Relaxed structures from a DFT study of these cases:
- Cl in place of one Rh atom 2.3 Å below the Al/Rh-terminated RhAl(110) surface
- Cl in place of one Rh atom 4.3 Å below the Al/Rh-terminated RhAl(110) surface

They can include metastable forms, forms that only their symmetry keeps from distorting, and reference structures, such as a clean host or a free molecule. Many lattices were held, and may come from another functional. Learned potentials proposed many of the starting structures, and made any amorphous part.

A slab (36 Al, 1 Cl and 35 Rh atoms), relaxed in rev-vdW-DF2 with the first 24 atoms held:
72
Lattice="8.9631 0 0 -2.9877 8.4505 0 0 0 24.1" pbc="T T F"
Rh 4.482 0 5.5
Al 1.992 0.704 5.5
Rh -0.498 1.408 5.5
Al 5.975 2.113 5.5
Rh 3.486 2.817 5.5
Al 0.996 3.521 5.5
Rh -1.494 4.225 5.5
Al 4.979 4.929 5.5
Rh 2.49 5.634 5.5
Al 0 6.338 5.5
Rh -2.49 7.042 5.5
Al 3.984 7.746 5.5
Al 0 0 7.613
Rh 6.473 0.704 7.613
Al 3.984 1.408 7.613
Rh 1.494 2.113 7.613
Al -0.996 2.817 7.613
Rh 5.477 3.521 7.613
Al 2.988 4.225 7.613
Rh 0.498 4.929 7.613
Al -1.992 5.634 7.613
Rh 4.482 6.338 7.613
Al 1.992 7.042 7.613
Rh -0.498 7.746 7.613
Al 1.991 0.705 9.716
Rh 8.464 1.408 9.723
Al 5.975 2.113 9.708
Rh 3.483 2.818 9.715
Al 0.995 3.522 9.718
Rh -1.491 4.227 9.725
Al 4.981 4.93 9.708
Rh 2.489 5.634 9.726
Al 0.001 6.335 9.716
Rh -2.486 7.042 9.717
Al 3.986 7.746 9.708
Rh 1.493 8.449 9.718
Rh 6.475 0.703 11.816
Al 3.979 1.41 11.823
Rh 1.496 2.116 11.824
Al -0.994 2.828 11.841
Rh 5.473 3.522 11.814
Al 2.981 4.228 11.838
Rh 0.497 4.93 11.841
Al -1.987 5.634 11.847
Rh 4.491 6.339 11.822
Al 1.993 7.04 11.838
Rh -0.498 7.741 11.824
Al -2.976 8.444 11.838
Rh 4.476 0.007 13.883
Rh -0.481 1.417 13.884
Al 5.974 2.112 13.934
Rh 3.476 2.824 13.895
Rh -1.464 4.247 13.939
Rh 2.454 5.628 13.923
Rh -2.472 7.033 13.939
Al 3.999 7.751 13.946
Al 2 0.696 13.959
Al 0.984 3.56 14.04
Al 4.975 4.926 13.953
Al 0.009 6.314 14.024
Rh 6.495 0.72 15.94
Rh 1.502 2.092 15.942
Rh 5.521 3.496 15.938
Rh 4.444 6.333 15.946
Rh -0.373 7.753 15.984
Al 7.982 2.768 16.07
Al 3.061 4.182 16.088
Al 2.062 7.125 16.075
Al 5.959 8.437 16.134
Al 4.022 1.419 16.163
Al 6.855 5.606 16.16
Cl -0.644 6.06 17.829

A slab (36 Al, 1 Cl and 35 Rh atoms), relaxed in rev-vdW-DF2 with the first 24 atoms held:
72
Lattice="8.9631 0 0 -2.9877 8.4505 0 0 0 24.1" pbc="T T F"
Rh 4.482 0 5.5
Al 1.992 0.704 5.5
Rh -0.498 1.408 5.5
Al 5.975 2.113 5.5
Rh 3.486 2.817 5.5
Al 0.996 3.521 5.5
Rh -1.494 4.225 5.5
Al 4.979 4.929 5.5
Rh 2.49 5.634 5.5
Al 0 6.338 5.5
Rh -2.49 7.042 5.5
Al 3.984 7.746 5.5
Al 0 0 7.613
Rh 6.473 0.704 7.613
Al 3.984 1.408 7.613
Rh 1.494 2.113 7.613
Al -0.996 2.817 7.613
Rh 5.477 3.521 7.613
Al 2.988 4.225 7.613
Rh 0.498 4.929 7.613
Al -1.992 5.634 7.613
Rh 4.482 6.338 7.613
Al 1.992 7.042 7.613
Rh -0.498 7.746 7.613
Al 2.001 0.709 9.72
Rh -0.498 1.408 9.721
Al 5.967 2.108 9.72
Rh 3.486 2.819 9.722
Al 0.992 3.523 9.713
Rh 7.446 4.216 9.703
Al 4.978 4.933 9.713
Rh 2.49 5.634 9.726
Al 0.002 6.334 9.713
Rh -2.466 7.051 9.703
Al 3.988 7.745 9.713
Rh 1.494 8.448 9.722
Al 0.012 0.003 11.831
Rh 6.469 0.694 11.823
Rh 1.498 2.123 11.823
Al 7.955 2.814 11.831
Rh 5.464 3.526 11.833
Rh 0.487 4.924 11.807
Al -1.992 5.634 11.823
Rh 4.493 6.343 11.807
Rh -0.485 7.741 11.833
Al 3.984 1.408 11.863
Al 2.976 4.259 11.873
Al 2.004 7.009 11.872
Rh 4.492 0.002 13.888
Rh -0.498 1.409 13.896
Rh 3.476 2.814 13.888
Rh -1.477 4.223 13.892
Rh 6.457 7.044 13.892
Al 1.992 0.702 13.969
Al 5.976 2.115 13.969
Al 0.968 3.487 13.971
Al 5.03 4.922 13.972
Al -0.051 6.345 13.972
Al 4.013 7.781 13.971
Cl 2.489 5.636 14.658
Rh 6.469 0.702 15.975
Rh 1.499 2.115 15.975
Rh 5.455 3.512 15.967
Rh 0.452 4.919 16.022
Rh 4.528 6.348 16.022
Rh -0.476 7.755 15.967
Al 3.984 1.408 16.187
Al 7.96 2.835 16.163
Al -1.992 5.634 16.168
Al -2.98 8.433 16.163
Al 3.037 4.065 16.596
Al 1.943 7.202 16.597

A slab (36 Al, 1 Cl and 35 Rh atoms), relaxed in rev-vdW-DF2 with the first 24 atoms held:
72
Lattice="8.9631 0 0 -2.9877 8.4505 0 0 0 24.1" pbc="T T F"
Rh 4.482 0 5.5
Al 1.992 0.704 5.5
Rh -0.498 1.408 5.5
Al 5.975 2.113 5.5
Rh 3.486 2.817 5.5
Al 0.996 3.521 5.5
Rh -1.494 4.225 5.5
Al 4.979 4.929 5.5
Rh 2.49 5.634 5.5
Al 0 6.338 5.5
Rh -2.49 7.042 5.5
Al 3.984 7.746 5.5
Al 0 0 7.613
Rh 6.473 0.704 7.613
Al 3.984 1.408 7.613
Rh 1.494 2.113 7.613
Al -0.996 2.817 7.613
Rh 5.477 3.521 7.613
Al 2.988 4.225 7.613
Rh 0.498 4.929 7.613
Al -1.992 5.634 7.613
Rh 4.482 6.338 7.613
Al 1.992 7.042 7.613
Rh -0.498 7.746 7.613
Al 1.999 0.707 9.716
Rh -0.498 1.409 9.723
Al 5.968 2.111 9.718
Rh 3.482 2.82 9.726
Al 0.995 3.522 9.709
Rh 7.456 4.22 9.708
Al 4.978 4.929 9.709
Rh 2.491 5.634 9.729
Al 0.003 6.337 9.709
Rh -2.472 7.05 9.709
Al 3.985 7.746 9.708
Rh 1.494 8.444 9.726
Al 0.009 0.003 11.83
Rh 6.47 0.692 11.823
Al 3.991 1.403 11.838
Rh 1.498 2.126 11.824
Al 7.955 2.818 11.831
Rh 5.466 3.528 11.826
Rh 0.496 4.929 11.81
Al 6.969 5.631 11.828
Rh 4.484 6.34 11.804
Rh -0.485 7.741 11.834
Al 2.975 4.276 11.891
Al 2.011 6.995 11.893
Al 1.993 0.707 13.939
Rh -0.499 1.414 13.884
Rh 3.493 2.829 13.881
Al 1.016 3.575 13.938
Rh 7.46 4.228 13.894
Al 0.042 6.309 13.945
Rh 6.455 7.032 13.884
Rh 1.518 8.43 13.909
Al 5.983 2.115 13.967
Al 4.927 4.961 13.966
Al 3.959 7.694 13.953
Rh 1.532 2.162 15.924
Rh 5.451 3.54 15.946
Rh 0.506 4.923 15.949
Rh -0.47 7.747 15.914
Rh 6.552 0.687 15.959
Rh 4.555 6.421 16.004
Al 0.105 0.066 16.077
Al 3.993 1.41 16.116
Al -0.994 2.813 16.111
Al 2.985 4.292 16.052
Al -1.969 5.642 16.103
Al 1.929 6.995 16.162
Cl 3.308 7.506 18.006

A slab (36 Al, 1 Cl and 35 Rh atoms), relaxed in rev-vdW-DF2 with the first 24 atoms held:
72
Lattice="8.9631 0 0 -2.9877 8.4505 0 0 0 24.1" pbc="T T F"
Rh 4.482 0 5.5
Al 1.992 0.704 5.5
Rh -0.498 1.408 5.5
Al 5.975 2.113 5.5
Rh 3.486 2.817 5.5
Al 0.996 3.521 5.5
Rh -1.494 4.225 5.5
Al 4.979 4.929 5.5
Rh 2.49 5.634 5.5
Al 0 6.338 5.5
Rh -2.49 7.042 5.5
Al 3.984 7.746 5.5
Al 0 0 7.613
Rh 6.473 0.704 7.613
Al 3.984 1.408 7.613
Rh 1.494 2.113 7.613
Al -0.996 2.817 7.613
Rh 5.477 3.521 7.613
Al 2.988 4.225 7.613
Rh 0.498 4.929 7.613
Al -1.992 5.634 7.613
Rh 4.482 6.338 7.613
Al 1.992 7.042 7.613
Rh -0.498 7.746 7.613
Al 1.99 0.703 9.727
Rh -0.49 1.414 9.731
Al 5.967 2.108 9.712
Rh 3.479 2.814 9.732
Al 0.99 3.542 9.728
Rh 7.451 4.218 9.709
Al 4.98 4.929 9.707
Rh 2.511 5.642 9.701
Al 0.005 6.316 9.728
Rh -2.484 7.042 9.732
Al 3.992 7.751 9.712
Rh 1.483 8.446 9.73
Rh 6.471 0.707 11.834
Rh 1.495 2.102 11.829
Al 7.943 2.776 11.833
Rh 5.497 3.512 11.833
Al 3.06 4.202 11.827
Al 6.909 5.645 11.834
Rh 4.458 6.342 11.832
Al 2.021 7.098 11.824
Rh -0.508 7.752 11.829
Al 0.001 0 11.861
Al 3.975 1.405 11.863
Cl 0.554 4.952 12.43
Rh 8.459 1.412 13.92
Rh 3.467 2.817 13.924
Rh 7.414 4.207 13.94
Rh 2.519 5.641 13.937
Rh 6.474 7.036 13.919
Rh 1.485 8.439 13.921
Al 1.984 0.7 14.044
Al 5.966 2.115 14.007
Al 4.973 4.924 14.01
Al 3.978 7.741 14.001
Al 1.023 3.385 14.182
Al -0.061 6.462 14.181
Rh 6.462 0.699 15.988
Rh 5.432 3.506 16.015
Rh 0.482 4.925 16.044
Rh 4.486 6.338 15.999
Rh 1.494 2.063 16.108
Rh -0.524 7.784 16.108
Al 3.988 1.41 16.217
Al 7.943 2.812 16.226
Al 2.973 4.22 16.232
Al 6.951 5.628 16.234
Al 1.988 7.039 16.226
Al 5.944 8.433 16.216
